Relaxed structures from a DFT study of the fcc Cu(111) / 7.5 H atoms per nm² / fcc Cu(111) junction

They can include metastable forms and reference structures, such as a clean host or a free molecule. Learned potentials proposed many of the starting structures, and made any amorphous part.

The stack (Cu120H5), relaxed in r2SCAN under constraints:
125
Lattice="8.7588 0 0 -4.3794 7.5854 0 0 0 32" pbc="T T F"
Cu 2.92 0 6.5
Cu 7.299 0 6.5
Cu 0.73 1.264 6.5
Cu 5.109 1.264 6.5
Cu -1.46 2.528 6.5
Cu 2.92 2.528 6.5
Cu 0.73 3.793 6.5
Cu 5.109 3.793 6.5
Cu -1.46 5.057 6.5
Cu 2.92 5.057 6.5
Cu -3.65 6.321 6.5
Cu 0.73 6.321 6.5
Cu 1.46 0 8.564
Cu 5.839 0 8.564
Cu -0.73 1.264 8.564
Cu 3.65 1.264 8.564
Cu 1.46 2.528 8.564
Cu 5.839 2.528 8.564
Cu -0.73 3.793 8.564
Cu 3.65 3.793 8.564
Cu -2.92 5.057 8.564
Cu 1.46 5.057 8.564
Cu -0.73 6.321 8.564
Cu 3.65 6.321 8.564
Cu 0.005 0.001 10.625
Cu 4.385 0.003 10.625
Cu 2.195 1.263 10.622
Cu 6.574 1.261 10.625
Cu 0.008 2.526 10.616
Cu 4.39 2.528 10.624
Cu -2.183 3.794 10.622
Cu 2.198 3.794 10.616
Cu 0.005 5.057 10.617
Cu 4.386 5.055 10.625
Cu -2.181 6.322 10.624
Cu 2.199 6.32 10.622
Cu 2.929 0.004 12.695
Cu 0.736 1.262 12.691
Cu 5.12 1.264 12.698
Cu -1.445 2.525 12.675
Cu 2.934 2.531 12.675
Cu 0.742 3.792 12.67
Cu 5.126 3.791 12.695
Cu -1.448 5.062 12.692
Cu 2.936 5.054 12.692
Cu -3.638 6.321 12.68
Cu 0.738 6.321 12.675
Cu 2.928 7.581 12.695
Cu 1.46 2.504 14.735
Cu -0.734 3.813 14.736
Cu 1.496 5.059 14.734
Cu 1.478 0.017 14.766
Cu 5.855 0.014 14.765
Cu 8.041 1.234 14.763
Cu 3.671 1.253 14.766
Cu 5.835 2.526 14.766
Cu 3.686 3.808 14.762
Cu -2.896 5.043 14.766
Cu -0.745 6.335 14.764
Cu 3.642 6.317 14.769
H 2.947 2.527 15.844
H 7.296 2.527 15.845
H 0.742 3.785 15.845
H -3.638 6.319 15.844
H 0.742 6.334 15.844
Cu 0.006 0.017 16.922
Cu 4.387 0.015 16.923
Cu 2.201 1.234 16.925
Cu 6.571 1.253 16.923
Cu 4.407 2.526 16.923
Cu 6.556 3.808 16.926
Cu 4.38 5.043 16.923
Cu -2.158 6.318 16.92
Cu 2.229 6.335 16.924
Cu 0.024 2.505 16.954
Cu 2.218 3.814 16.953
Cu -0.012 5.059 16.955
Cu 7.314 0.005 18.994
Cu 0.748 1.263 18.998
Cu 5.122 1.265 18.991
Cu -1.45 2.532 19.014
Cu 2.929 2.526 19.014
Cu 0.742 3.793 19.019
Cu 5.117 3.792 18.993
Cu -1.452 5.055 18.997
Cu 2.932 5.062 18.997
Cu -3.637 6.321 19.009
Cu 0.746 6.322 19.014
Cu -1.444 7.582 18.994
Cu 1.479 0.001 21.064
Cu 5.858 0.004 21.064
Cu -0.711 1.264 21.066
Cu 3.669 1.262 21.064
Cu 1.476 2.527 21.073
Cu 5.853 2.529 21.065
Cu -0.714 3.795 21.072
Cu 3.667 3.795 21.066
Cu -2.902 5.056 21.064
Cu 1.48 5.058 21.072
Cu -0.714 6.321 21.067
Cu 3.665 6.323 21.064
Cu 0.025 0.001 23.124
Cu 4.405 0.001 23.124
Cu 2.215 1.266 23.124
Cu 6.595 1.266 23.124
Cu 0.025 2.53 23.124
Cu 4.405 2.53 23.124
Cu -2.164 3.794 23.124
Cu 2.215 3.794 23.124
Cu 0.025 5.058 23.124
Cu 4.405 5.058 23.124
Cu -2.164 6.323 23.124
Cu 2.215 6.323 23.124
Cu 2.945 0.001 25.189
Cu 7.325 0.001 25.189
Cu 0.755 1.266 25.189
Cu 5.135 1.266 25.189
Cu -1.434 2.53 25.189
Cu 2.945 2.53 25.189
Cu 0.755 3.794 25.189
Cu 5.135 3.794 25.189
Cu -1.434 5.058 25.189
Cu 2.945 5.058 25.189
Cu -3.624 6.323 25.189
Cu 0.755 6.323 25.189

The stack (Cu120H5), relaxed in r2SCAN under constraints:
125
Lattice="8.7588 0 0 -4.3794 7.5854 0 0 0 32" pbc="T T F"
Cu 2.92 0 6.5
Cu 7.299 0 6.5
Cu 0.73 1.264 6.5
Cu 5.109 1.264 6.5
Cu -1.46 2.528 6.5
Cu 2.92 2.528 6.5
Cu 0.73 3.793 6.5
Cu 5.109 3.793 6.5
Cu -1.46 5.057 6.5
Cu 2.92 5.057 6.5
Cu -3.65 6.321 6.5
Cu 0.73 6.321 6.5
Cu 1.46 0 8.564
Cu 5.839 0 8.564
Cu -0.73 1.264 8.564
Cu 3.65 1.264 8.564
Cu 1.46 2.528 8.564
Cu 5.839 2.528 8.564
Cu -0.73 3.793 8.564
Cu 3.65 3.793 8.564
Cu -2.92 5.057 8.564
Cu 1.46 5.057 8.564
Cu -0.73 6.321 8.564
Cu 3.65 6.321 8.564
Cu 4.389 0.003 10.622
Cu 2.192 1.261 10.609
Cu 6.577 1.27 10.622
Cu 0.006 2.53 10.63
Cu 4.383 2.523 10.623
Cu -2.178 3.795 10.629
Cu 2.192 3.79 10.627
Cu 0.006 5.062 10.627
Cu 4.381 5.054 10.611
Cu -2.185 6.316 10.623
Cu 2.193 6.325 10.625
Cu -4.375 7.582 10.621
Cu 7.305 0.01 12.687
Cu 0.705 1.263 12.686
Cu 5.134 1.265 12.698
Cu -1.451 2.537 12.71
Cu 2.93 2.541 12.674
Cu 0.726 3.804 12.702
Cu 5.132 3.761 12.675
Cu -1.445 5.057 12.707
Cu 2.888 5.057 12.682
Cu -3.633 6.332 12.677
Cu 0.741 6.328 12.707
Cu -1.433 7.558 12.673
H 2.2 1.282 13.736
H 4.389 5.03 13.731
Cu -0.722 1.294 14.785
Cu 3.705 1.298 14.8
Cu 5.849 2.534 14.8
Cu 1.444 2.563 14.818
Cu -0.733 3.789 14.803
Cu 3.639 3.787 14.815
Cu -2.888 5.048 14.822
Cu 1.446 5.053 14.8
Cu -0.706 6.288 14.787
Cu 3.651 6.325 14.8
Cu -2.944 7.57 14.801
Cu 1.445 7.584 14.766
H 7.273 0.026 15.862
H -1.457 7.581 15.866
Cu 0.011 0.005 16.933
Cu 4.391 0.006 16.929
Cu 2.17 1.283 16.936
Cu 6.554 1.299 16.928
Cu 0.009 2.534 16.901
Cu 4.406 2.526 16.882
Cu -2.16 3.796 16.89
Cu 2.173 3.799 16.875
Cu 0.009 5.051 16.904
Cu 4.404 5.083 16.9
Cu -2.199 6.298 16.927
Cu 2.163 6.309 16.914
H 3.671 3.795 17.958
Cu 2.923 0.003 19.011
Cu 7.3 0.004 19.005
Cu 0.725 1.274 18.994
Cu 5.115 1.255 18.997
Cu -1.455 2.531 18.985
Cu 2.911 2.51 19.013
Cu 0.721 3.796 18.993
Cu 5.15 3.797 19.017
Cu -1.455 5.064 18.986
Cu 2.909 5.089 19.011
Cu -3.641 6.343 19.002
Cu 0.726 6.321 18.986
Cu 1.466 0.01 21.072
Cu 5.845 0 21.068
Cu -0.725 1.27 21.065
Cu 3.659 1.27 21.069
Cu 1.464 2.536 21.064
Cu 5.846 2.528 21.063
Cu -0.729 3.797 21.059
Cu 3.656 3.799 21.074
Cu -2.912 5.067 21.064
Cu 1.462 5.06 21.062
Cu -0.722 6.325 21.066
Cu 3.66 6.326 21.068
Cu 0.012 0.005 23.124
Cu 4.392 0.005 23.124
Cu 2.202 1.269 23.124
Cu 6.581 1.269 23.124
Cu 0.012 2.534 23.124
Cu 4.392 2.534 23.124
Cu -2.177 3.798 23.124
Cu 2.202 3.798 23.124
Cu 0.012 5.062 23.124
Cu 4.392 5.062 23.124
Cu -2.177 6.326 23.124
Cu 2.202 6.326 23.124
Cu 2.932 0.005 25.189
Cu 7.311 0.005 25.189
Cu 0.742 1.269 25.189
Cu 5.122 1.269 25.189
Cu -1.447 2.534 25.189
Cu 2.932 2.534 25.189
Cu 0.742 3.798 25.189
Cu 5.122 3.798 25.189
Cu -1.447 5.062 25.189
Cu 2.932 5.062 25.189
Cu -3.637 6.326 25.189
Cu 0.742 6.326 25.189

The stack (Cu120H5), relaxed in r2SCAN under constraints:
125
Lattice="8.7588 0 0 -4.3794 7.5854 0 0 0 32" pbc="T T F"
Cu 2.92 0 6.5
Cu 7.299 0 6.5
Cu 0.73 1.264 6.5
Cu 5.109 1.264 6.5
Cu -1.46 2.528 6.5
Cu 2.92 2.528 6.5
Cu 0.73 3.793 6.5
Cu 5.109 3.793 6.5
Cu -1.46 5.057 6.5
Cu 2.92 5.057 6.5
Cu -3.65 6.321 6.5
Cu 0.73 6.321 6.5
Cu 1.46 0 8.564
Cu 5.839 0 8.564
Cu -0.73 1.264 8.564
Cu 3.65 1.264 8.564
Cu 1.46 2.528 8.564
Cu 5.839 2.528 8.564
Cu -0.73 3.793 8.564
Cu 3.65 3.793 8.564
Cu -2.92 5.057 8.564
Cu 1.46 5.057 8.564
Cu -0.73 6.321 8.564
Cu 3.65 6.321 8.564
Cu 0.006 0 10.631
Cu 2.196 1.264 10.629
Cu 6.575 1.264 10.625
Cu 0.007 2.527 10.623
Cu 4.383 2.529 10.618
Cu -2.18 3.79 10.614
Cu 2.2 3.792 10.617
Cu 0.01 5.057 10.617
Cu 4.389 5.06 10.616
Cu -2.185 6.322 10.625
Cu 2.194 6.323 10.623
Cu 0.004 7.583 10.625
Cu 7.304 0.003 12.698
Cu 0.738 1.264 12.699
Cu 5.112 1.264 12.679
Cu -1.445 2.523 12.69
Cu 2.931 2.528 12.695
Cu 0.751 3.793 12.675
Cu 5.126 3.793 12.669
Cu -1.442 5.053 12.673
Cu 2.938 5.061 12.674
Cu -3.64 6.324 12.697
Cu 0.736 6.324 12.693
Cu -1.457 7.583 12.699
Cu 5.876 2.52 14.736
Cu -0.711 3.761 14.737
Cu 3.66 3.779 14.733
Cu -2.908 5.082 14.735
Cu 1.473 5.084 14.738
Cu 1.459 0.008 14.797
Cu -0.716 1.254 14.789
Cu 3.62 1.253 14.777
Cu 1.484 2.499 14.77
Cu -0.717 6.34 14.764
Cu 3.672 6.36 14.772
Cu 1.468 7.573 14.767
H 5.125 1.255 15.849
H 0.745 3.786 15.848
H 5.125 3.806 15.849
H -1.448 5.062 15.849
H 2.939 5.063 15.848
Cu 0.032 0.009 16.899
Cu 2.207 1.254 16.907
Cu 6.63 1.254 16.919
Cu 0.006 2.5 16.926
Cu 2.208 6.341 16.932
Cu -2.181 6.361 16.924
Cu 0.022 7.574 16.929
Cu 4.374 2.52 16.961
Cu -2.169 3.779 16.964
Cu 2.202 3.761 16.959
Cu 0.018 5.085 16.959
Cu 4.399 5.083 16.962
Cu 2.946 0.004 18.999
Cu 0.753 1.265 18.998
Cu 5.138 1.265 19.017
Cu -1.44 2.529 19.002
Cu 2.936 2.524 19.007
Cu 0.74 3.794 19.021
Cu 5.124 3.795 19.027
Cu -1.447 5.062 19.023
Cu 2.933 5.054 19.023
Cu -3.628 6.326 19
Cu 0.755 6.325 19.004
Cu 2.948 7.584 18.997
Cu 1.486 0.002 21.066
Cu 5.867 0 21.071
Cu -0.705 1.266 21.067
Cu 3.675 1.266 21.072
Cu 1.485 2.529 21.073
Cu 5.867 2.531 21.078
Cu -0.708 3.794 21.08
Cu 3.672 3.792 21.082
Cu -2.897 5.062 21.08
Cu 1.482 5.059 21.079
Cu -0.703 6.325 21.074
Cu 3.676 6.324 21.072
Cu 0.032 0.003 23.132
Cu 4.412 0.003 23.132
Cu 2.222 1.267 23.132
Cu 6.602 1.267 23.132
Cu 0.032 2.531 23.132
Cu 4.412 2.531 23.132
Cu -2.157 3.795 23.132
Cu 2.222 3.795 23.132
Cu 0.032 5.059 23.132
Cu 4.412 5.059 23.132
Cu -2.157 6.324 23.132
Cu 2.222 6.324 23.132
Cu 2.952 0.003 25.197
Cu 7.332 0.003 25.197
Cu 0.762 1.267 25.197
Cu 5.142 1.267 25.197
Cu -1.427 2.531 25.197
Cu 2.952 2.531 25.197
Cu 0.762 3.795 25.197
Cu 5.142 3.795 25.197
Cu -1.427 5.059 25.197
Cu 2.952 5.059 25.197
Cu -3.617 6.324 25.197
Cu 0.762 6.324 25.197

The stack (Cu120H5), relaxed in r2SCAN under constraints:
125
Lattice="8.7588 0 0 -4.3794 7.5854 0 0 0 32" pbc="T T F"
Cu 2.92 0 6.5
Cu 7.299 0 6.5
Cu 0.73 1.264 6.5
Cu 5.109 1.264 6.5
Cu -1.46 2.528 6.5
Cu 2.92 2.528 6.5
Cu 0.73 3.793 6.5
Cu 5.109 3.793 6.5
Cu -1.46 5.057 6.5
Cu 2.92 5.057 6.5
Cu -3.65 6.321 6.5
Cu 0.73 6.321 6.5
Cu 1.46 0 8.564
Cu 5.839 0 8.564
Cu -0.73 1.264 8.564
Cu 3.65 1.264 8.564
Cu 1.46 2.528 8.564
Cu 5.839 2.528 8.564
Cu -0.73 3.793 8.564
Cu 3.65 3.793 8.564
Cu -2.92 5.057 8.564
Cu 1.46 5.057 8.564
Cu -0.73 6.321 8.564
Cu 3.65 6.321 8.564
Cu 0.007 0 10.622
Cu 4.385 0 10.617
Cu 2.199 1.264 10.621
Cu 6.577 1.265 10.618
Cu 0.006 2.53 10.623
Cu 4.383 2.529 10.619
Cu -2.184 3.793 10.623
Cu 2.195 3.793 10.626
Cu 0.005 5.055 10.625
Cu 4.384 5.058 10.624
Cu -2.184 6.321 10.624
Cu 2.196 6.322 10.623
Cu 2.934 -0.001 12.687
Cu 7.315 0.001 12.687
Cu 0.744 1.266 12.675
Cu 5.118 1.265 12.672
Cu -1.445 2.529 12.69
Cu 2.931 2.529 12.693
Cu 0.737 3.795 12.696
Cu 5.115 3.793 12.681
Cu -1.453 5.054 12.692
Cu 2.927 5.062 12.694
Cu -3.643 6.32 12.688
Cu 0.736 6.321 12.681
Cu 5.875 2.532 14.735
Cu -2.897 7.566 14.746
Cu 1.499 7.584 14.733
Cu -0.731 1.267 14.758
Cu 3.636 1.262 14.752
Cu 1.481 2.554 14.764
Cu -0.723 3.793 14.773
Cu 3.624 3.803 14.765
Cu 1.474 5.038 14.767
Cu -2.909 5.078 14.763
Cu -0.753 6.311 14.765
Cu 3.661 6.323 14.771
H 0.73 1.28 15.822
H 5.122 1.264 15.841
H 5.107 3.807 15.84
H 0.744 6.307 15.841
Cu 4.369 0 16.941
Cu 2.216 1.292 16.89
Cu 6.593 1.27 16.926
Cu 4.355 2.529 16.948
Cu -0.024 2.564 16.903
Cu -2.164 3.812 16.913
Cu 2.181 3.789 16.906
Cu -0.009 5.044 16.915
Cu 4.361 5.062 16.909
Cu -2.18 6.309 16.878
Cu 2.218 6.303 16.913
Cu 4.328 7.56 16.883
H -2.931 7.58 17.958
Cu 2.942 0.005 19.015
Cu 7.274 0.001 18.995
Cu 0.705 1.291 19.019
Cu 5.106 1.271 19.013
Cu 2.918 2.544 18.999
Cu 7.291 2.529 18.988
Cu 0.732 3.795 18.987
Cu 5.114 3.795 19.004
Cu -1.455 5.051 18.995
Cu 2.913 5.058 18.991
Cu 0.727 6.319 19.004
Cu 5.09 6.295 19.009
Cu 1.458 0.003 21.077
Cu 5.835 0.002 21.073
Cu 3.646 1.271 21.072
Cu 8.022 1.265 21.066
Cu 1.461 2.533 21.065
Cu 5.841 2.533 21.07
Cu -0.728 3.792 21.064
Cu 3.65 3.799 21.068
Cu -2.917 5.061 21.065
Cu 1.459 5.057 21.063
Cu -0.733 6.321 21.067
Cu 3.645 6.327 21.064
Cu 0.006 0.004 23.126
Cu 4.385 0.004 23.126
Cu 2.195 1.268 23.126
Cu 6.575 1.268 23.126
Cu 0.006 2.532 23.126
Cu 4.385 2.532 23.126
Cu -2.184 3.796 23.126
Cu 2.195 3.796 23.126
Cu 0.006 5.061 23.126
Cu 4.385 5.061 23.126
Cu -2.184 6.325 23.126
Cu 2.195 6.325 23.126
Cu 2.925 0.004 25.19
Cu 7.305 0.004 25.19
Cu 0.735 1.268 25.19
Cu 5.115 1.268 25.19
Cu -1.454 2.532 25.19
Cu 2.925 2.532 25.19
Cu 0.735 3.796 25.19
Cu 5.115 3.796 25.19
Cu -1.454 5.061 25.19
Cu 2.925 5.061 25.19
Cu -3.644 6.325 25.19
Cu 0.735 6.325 25.19

The stack (Cu120H5), relaxed in r2SCAN under constraints:
125
Lattice="8.7588 0 0 -4.3794 7.5854 0 0 0 32" pbc="T T F"
Cu 2.92 0 6.5
Cu 7.299 0 6.5
Cu 0.73 1.264 6.5
Cu 5.109 1.264 6.5
Cu -1.46 2.528 6.5
Cu 2.92 2.528 6.5
Cu 0.73 3.793 6.5
Cu 5.109 3.793 6.5
Cu -1.46 5.057 6.5
Cu 2.92 5.057 6.5
Cu -3.65 6.321 6.5
Cu 0.73 6.321 6.5
Cu 1.46 0 8.564
Cu 5.839 0 8.564
Cu -0.73 1.264 8.564
Cu 3.65 1.264 8.564
Cu 1.46 2.528 8.564
Cu 5.839 2.528 8.564
Cu -0.73 3.793 8.564
Cu 3.65 3.793 8.564
Cu -2.92 5.057 8.564
Cu 1.46 5.057 8.564
Cu -0.73 6.321 8.564
Cu 3.65 6.321 8.564
Cu 0.01 0.001 10.617
Cu 2.2 1.267 10.619
Cu 6.577 1.267 10.623
Cu 0.006 2.532 10.622
Cu 4.386 2.526 10.625
Cu -2.182 3.792 10.619
Cu 2.199 3.792 10.629
Cu 0.01 5.059 10.624
Cu 4.386 5.059 10.622
Cu -2.184 6.322 10.615
Cu 2.198 6.32 10.626
Cu 0.012 7.584 10.622
Cu 2.934 0.001 12.672
Cu 7.317 0.002 12.677
Cu 0.745 1.27 12.675
Cu 5.125 1.261 12.693
Cu -1.452 2.537 12.692
Cu 2.932 2.524 12.701
Cu 0.742 3.797 12.694
Cu 5.119 3.791 12.679
Cu -1.45 5.059 12.675
Cu 2.933 5.056 12.697
Cu -3.641 6.325 12.685
Cu 0.751 6.319 12.696
Cu -0.731 1.3 14.742
Cu 5.825 5.077 14.739
Cu -0.685 6.32 14.737
Cu -2.92 7.575 14.733
Cu 3.68 1.274 14.761
Cu 5.85 2.507 14.764
Cu 1.48 2.562 14.771
Cu -0.708 3.788 14.76
Cu 3.629 3.788 14.777
Cu 1.481 5.051 14.787
Cu 3.663 6.302 14.762
Cu 1.462 7.582 14.766
H 2.949 0.011 15.845
H 0.746 1.272 15.845
H 5.103 3.788 15.845
H -1.428 5.049 15.846
H 2.914 7.578 15.847
Cu 4.409 0.01 16.929
Cu 6.561 1.271 16.929
Cu 0.013 2.537 16.931
Cu 4.383 2.521 16.926
Cu -2.152 3.761 16.949
Cu 2.199 3.802 16.905
Cu 0.045 5.045 16.919
Cu 4.375 5.068 16.93
Cu 2.181 6.296 16.918
Cu 2.217 1.292 16.953
Cu -2.192 6.315 16.96
Cu 4.396 7.552 16.953
Cu 0.74 1.258 19.018
Cu 5.118 1.265 18.999
Cu -1.443 2.519 18.999
Cu 2.932 2.535 18.996
Cu 0.743 3.788 18.998
Cu 5.123 3.793 19.014
Cu -1.444 5.053 19.016
Cu 2.929 5.055 18.995
Cu -3.638 6.314 19.006
Cu 0.736 6.321 18.991
Cu -1.45 7.584 19.02
Cu 2.925 7.581 19.013
Cu -0.716 1.261 21.073
Cu 3.666 1.266 21.07
Cu 1.477 2.528 21.068
Cu 5.857 2.525 21.068
Cu -0.713 3.787 21.07
Cu 3.664 3.792 21.066
Cu -2.902 5.056 21.074
Cu 1.475 5.056 21.062
Cu -0.711 6.319 21.072
Cu 3.666 6.317 21.07
Cu -2.905 7.581 21.077
Cu 1.472 7.583 21.067
Cu 2.214 1.263 23.127
Cu 6.594 1.263 23.127
Cu 0.024 2.527 23.127
Cu 4.404 2.527 23.127
Cu -2.165 3.791 23.127
Cu 2.214 3.791 23.127
Cu 0.024 5.055 23.127
Cu 4.404 5.055 23.127
Cu -2.165 6.319 23.127
Cu 2.214 6.319 23.127
Cu -4.355 7.584 23.127
Cu 0.024 7.584 23.127
Cu 0.754 1.263 25.192
Cu 5.134 1.263 25.192
Cu -1.435 2.527 25.192
Cu 2.944 2.527 25.192
Cu 0.754 3.791 25.192
Cu 5.134 3.791 25.192
Cu -1.435 5.055 25.192
Cu 2.944 5.055 25.192
Cu -3.625 6.319 25.192
Cu 0.754 6.319 25.192
Cu -1.435 7.584 25.192
Cu 2.944 7.584 25.192

The stack (Cu120H5), relaxed in r2SCAN under constraints:
125
Lattice="8.7588 0 0 -4.3794 7.5854 0 0 0 32" pbc="T T F"
Cu 2.92 0 6.5
Cu 7.299 0 6.5
Cu 0.73 1.264 6.5
Cu 5.109 1.264 6.5
Cu -1.46 2.528 6.5
Cu 2.92 2.528 6.5
Cu 0.73 3.793 6.5
Cu 5.109 3.793 6.5
Cu -1.46 5.057 6.5
Cu 2.92 5.057 6.5
Cu -3.65 6.321 6.5
Cu 0.73 6.321 6.5
Cu 1.46 0 8.564
Cu 5.839 0 8.564
Cu -0.73 1.264 8.564
Cu 3.65 1.264 8.564
Cu 1.46 2.528 8.564
Cu 5.839 2.528 8.564
Cu -0.73 3.793 8.564
Cu 3.65 3.793 8.564
Cu -2.92 5.057 8.564
Cu 1.46 5.057 8.564
Cu -0.73 6.321 8.564
Cu 3.65 6.321 8.564
Cu 0.009 0.001 10.616
Cu 2.195 1.265 10.62
Cu 6.577 1.266 10.619
Cu 0.004 2.527 10.625
Cu 4.384 2.529 10.623
Cu -2.183 3.793 10.628
Cu 2.196 3.793 10.626
Cu 0.004 5.058 10.625
Cu 4.384 5.056 10.623
Cu -2.181 6.319 10.619
Cu 2.195 6.32 10.62
Cu 0.009 7.585 10.616
Cu 7.317 0.002 12.673
Cu 0.741 1.266 12.689
Cu 5.125 1.265 12.678
Cu -1.452 2.528 12.699
Cu 2.927 2.532 12.693
Cu 0.735 3.793 12.684
Cu 5.114 3.793 12.694
Cu -1.452 5.057 12.699
Cu 2.927 5.053 12.693
Cu -3.634 6.32 12.677
Cu 0.741 6.32 12.689
Cu -1.442 7.583 12.673
Cu 1.471 0.022 14.736
Cu 3.654 1.292 14.741
Cu 3.654 6.293 14.741
Cu 1.471 7.562 14.736
Cu -0.702 1.287 14.76
Cu 1.476 2.517 14.765
Cu 5.855 2.556 14.769
Cu -0.752 3.792 14.781
Cu 3.654 3.793 14.781
Cu -2.904 5.029 14.769
Cu 1.476 5.068 14.765
Cu -0.702 6.298 14.76
H 2.938 0.001 15.846
H 7.317 0 15.847
H 5.127 1.272 15.846
H 0.748 3.793 15.846
H -3.631 6.315 15.846
Cu 2.198 1.287 16.933
Cu 0.02 2.517 16.927
Cu 4.399 2.557 16.923
Cu -2.158 3.793 16.912
Cu 2.248 3.793 16.911
Cu 4.399 5.029 16.923
Cu 0.02 5.068 16.927
Cu 2.197 6.299 16.933
Cu 0.025 0.023 16.957
Cu 6.6 1.293 16.952
Cu -2.159 6.293 16.952
Cu 0.024 7.563 16.957
Cu 2.938 0.003 19.019
Cu 0.755 1.266 19.003
Cu 5.13 1.266 19.015
Cu -1.432 2.533 19
Cu 2.948 2.529 18.993
Cu 0.76 3.793 19.009
Cu 5.141 3.793 18.999
Cu -1.432 5.054 19
Cu 2.948 5.058 18.993
Cu -3.629 6.321 19.015
Cu 0.755 6.32 19.003
Cu 2.938 7.584 19.019
Cu 1.487 0.002 21.076
Cu 5.867 0.001 21.076
Cu -0.699 1.267 21.072
Cu 3.678 1.267 21.073
Cu 1.492 2.529 21.067
Cu 5.871 2.531 21.069
Cu -0.7 3.794 21.066
Cu 3.679 3.794 21.065
Cu -2.888 5.057 21.069
Cu 1.492 5.059 21.067
Cu -0.699 6.321 21.072
Cu 3.678 6.321 21.073
Cu 0.037 0.002 23.128
Cu 4.417 0.002 23.128
Cu 2.227 1.266 23.128
Cu 6.606 1.266 23.128
Cu 0.037 2.53 23.128
Cu 4.417 2.53 23.128
Cu -2.153 3.795 23.128
Cu 2.227 3.795 23.128
Cu 0.037 5.059 23.128
Cu 4.417 5.059 23.128
Cu -2.153 6.323 23.128
Cu 2.227 6.323 23.128
Cu 2.957 0.002 25.193
Cu 7.336 0.002 25.193
Cu 0.767 1.266 25.193
Cu 5.146 1.266 25.193
Cu -1.423 2.53 25.193
Cu 2.957 2.53 25.193
Cu 0.767 3.795 25.193
Cu 5.146 3.795 25.193
Cu -1.423 5.059 25.193
Cu 2.957 5.059 25.193
Cu -3.612 6.323 25.193
Cu 0.767 6.323 25.193

The stack (Cu120H5), relaxed in r2SCAN under constraints:
125
Lattice="8.7588 0 0 -4.3794 7.5854 0 0 0 32" pbc="T T F"
Cu 2.92 0 6.5
Cu 7.299 0 6.5
Cu 0.73 1.264 6.5
Cu 5.109 1.264 6.5
Cu -1.46 2.528 6.5
Cu 2.92 2.528 6.5
Cu 0.73 3.793 6.5
Cu 5.109 3.793 6.5
Cu -1.46 5.057 6.5
Cu 2.92 5.057 6.5
Cu -3.65 6.321 6.5
Cu 0.73 6.321 6.5
Cu 1.46 0 8.564
Cu 5.839 0 8.564
Cu -0.73 1.264 8.564
Cu 3.65 1.264 8.564
Cu 1.46 2.528 8.564
Cu 5.839 2.528 8.564
Cu -0.73 3.793 8.564
Cu 3.65 3.793 8.564
Cu -2.92 5.057 8.564
Cu 1.46 5.057 8.564
Cu -0.73 6.321 8.564
Cu 3.65 6.321 8.564
Cu 0.004 0 10.627
Cu 4.384 0.001 10.629
Cu 2.195 1.264 10.625
Cu 6.573 1.261 10.624
Cu 0.007 2.527 10.613
Cu 4.389 2.528 10.624
Cu -2.185 3.792 10.616
Cu 2.199 3.793 10.616
Cu 0.006 5.058 10.615
Cu 4.385 5.056 10.626
Cu -2.184 6.324 10.623
Cu 2.195 6.319 10.628
Cu 2.921 0.003 12.698
Cu 0.735 1.264 12.689
Cu 5.119 1.26 12.699
Cu -1.448 2.524 12.67
Cu 2.937 2.53 12.681
Cu 0.748 3.796 12.668
Cu 5.129 3.791 12.694
Cu -1.453 5.063 12.673
Cu 2.932 5.053 12.692
Cu -3.642 6.324 12.691
Cu 0.734 6.319 12.694
Cu 2.922 7.582 12.694
Cu 1.466 2.505 14.731
Cu -0.718 3.795 14.699
Cu 1.454 0.004 14.78
Cu 3.674 1.243 14.772
Cu 8.038 1.226 14.761
Cu 5.833 2.517 14.756
Cu 3.691 3.815 14.762
Cu 1.493 5.083 14.759
Cu 5.823 5.074 14.764
Cu 3.656 6.321 14.772
Cu -0.719 6.356 14.764
Cu 1.461 7.573 14.79
H 2.94 2.525 15.842
H 7.292 2.517 15.844
H 0.752 3.788 15.843
H -1.45 5.083 15.846
Cu 0.04 0.013 16.866
Cu 4.415 0.012 16.901
Cu 2.201 1.226 16.919
Cu 6.56 1.264 16.913
Cu 4.394 2.538 16.925
Cu 2.202 3.808 16.947
Cu 6.541 3.804 16.95
Cu 4.393 5.049 16.874
Cu 0.039 5.092 16.949
Cu -2.163 6.345 16.913
Cu 2.192 6.346 16.867
Cu 0.017 2.496 16.954
H 3.675 6.331 17.946
Cu 2.943 0.005 18.993
Cu 7.306 0.038 19.01
Cu 0.757 1.279 19.003
Cu 5.121 1.269 18.992
Cu -1.445 2.538 19.015
Cu 2.932 2.531 19.012
Cu 0.736 3.8 19.019
Cu 5.121 3.788 19.003
Cu 2.917 5.042 19.017
Cu -1.445 5.057 19.013
Cu -3.601 6.325 19.014
Cu 0.737 6.331 19.003
Cu 1.48 0.01 21.068
Cu 5.857 0.006 21.066
Cu -0.706 1.271 21.073
Cu 3.67 1.27 21.069
Cu 1.48 2.537 21.081
Cu 5.858 2.532 21.076
Cu -0.712 3.799 21.084
Cu 3.671 3.8 21.074
Cu -2.903 5.059 21.073
Cu 1.477 5.067 21.077
Cu -0.714 6.329 21.073
Cu 3.669 6.329 21.077
Cu 0.026 0.008 23.132
Cu 4.405 0.008 23.132
Cu 2.216 1.272 23.132
Cu 6.595 1.272 23.132
Cu 0.026 2.536 23.132
Cu 4.405 2.536 23.132
Cu -2.164 3.8 23.132
Cu 2.216 3.8 23.132
Cu 0.026 5.065 23.132
Cu 4.405 5.065 23.132
Cu -2.164 6.329 23.132
Cu 2.216 6.329 23.132
Cu 2.946 0.008 25.197
Cu 7.325 0.008 25.197
Cu 0.756 1.272 25.197
Cu 5.135 1.272 25.197
Cu -1.434 2.536 25.197
Cu 2.946 2.536 25.197
Cu 0.756 3.8 25.197
Cu 5.135 3.8 25.197
Cu -1.434 5.065 25.197
Cu 2.946 5.065 25.197
Cu -3.623 6.329 25.197
Cu 0.756 6.329 25.197
